Relaxed surfaces of GeMgCs2Te4 (C2)

Miller indices refer to the conventional cell with roughly a = 8.1 Å, b = 13.2 Å, c = 6.8 Å, beta = 113.0°. A slab's termination, or an adsorbate's site, needn't be the most stable one. Unless it was free, the lattice is the bulk crystal's, which may come from another functional.

A (100) slab (6 Cs, 3 Ge, 3 Mg and 12 Te atoms), relaxed in r2SCAN+rVV10:
24
Lattice="6.761 0 0 0 13.033 0 0 0 26.7025" pbc="T T F"
Te 1.513 11.551 8.234
Te 5.285 1.616 8.283
Mg 3.419 0.005 9.556
Ge 0.028 0.058 9.667
Cs 3.248 4.447 9.769
Cs 6.746 8.512 9.906
Te 1.615 1.442 11.22
Te 5.239 11.613 11.158
Te 6.518 4.954 11.873
Te 3.431 7.946 11.88
Cs 5.039 1.673 13.351
Mg 1.658 6.358 13.351
Ge 5.039 6.506 13.351
Cs 1.658 11.298 13.351
Te 3.559 4.954 14.829
Te 6.646 7.946 14.823
Te 1.701 1.442 15.482
Te 4.838 11.613 15.544
Cs 3.331 8.512 16.796
Cs 0.068 4.447 16.934
Ge 3.288 0.058 17.035
Mg 6.658 0.005 17.147
Te 4.792 1.616 18.42
Te 1.803 11.551 18.468

A (110) slab (4 Cs, 2 Ge, 2 Mg and 8 Te atoms), relaxed in r2SCAN+rVV10 with the first 4 atoms held:
16
Lattice="6.761 0 0 1.7224 7.4936 0 0 0 27.5368" pbc="T T F"
Te 1.578 0.602 12.588
Cs 3.38 4.132 12.912
Cs 6.761 7.149 14.625
Te 6.538 3.227 15.01
Cs 1.718 3.258 8.493
Te 3.2 6.89 8.577
Te 5.176 2.03 10.067
Mg 5.099 7.43 10.521
Ge 6.745 0.023 10.606
Te 6.968 5.468 11.151
Te 3.468 5.918 16.347
Mg 1.662 3.88 16.981
Ge 5.029 3.937 17.013
Te 3.526 1.867 17.477
Cs 6.808 0.612 19.022
Te 6.6 4.564 18.974
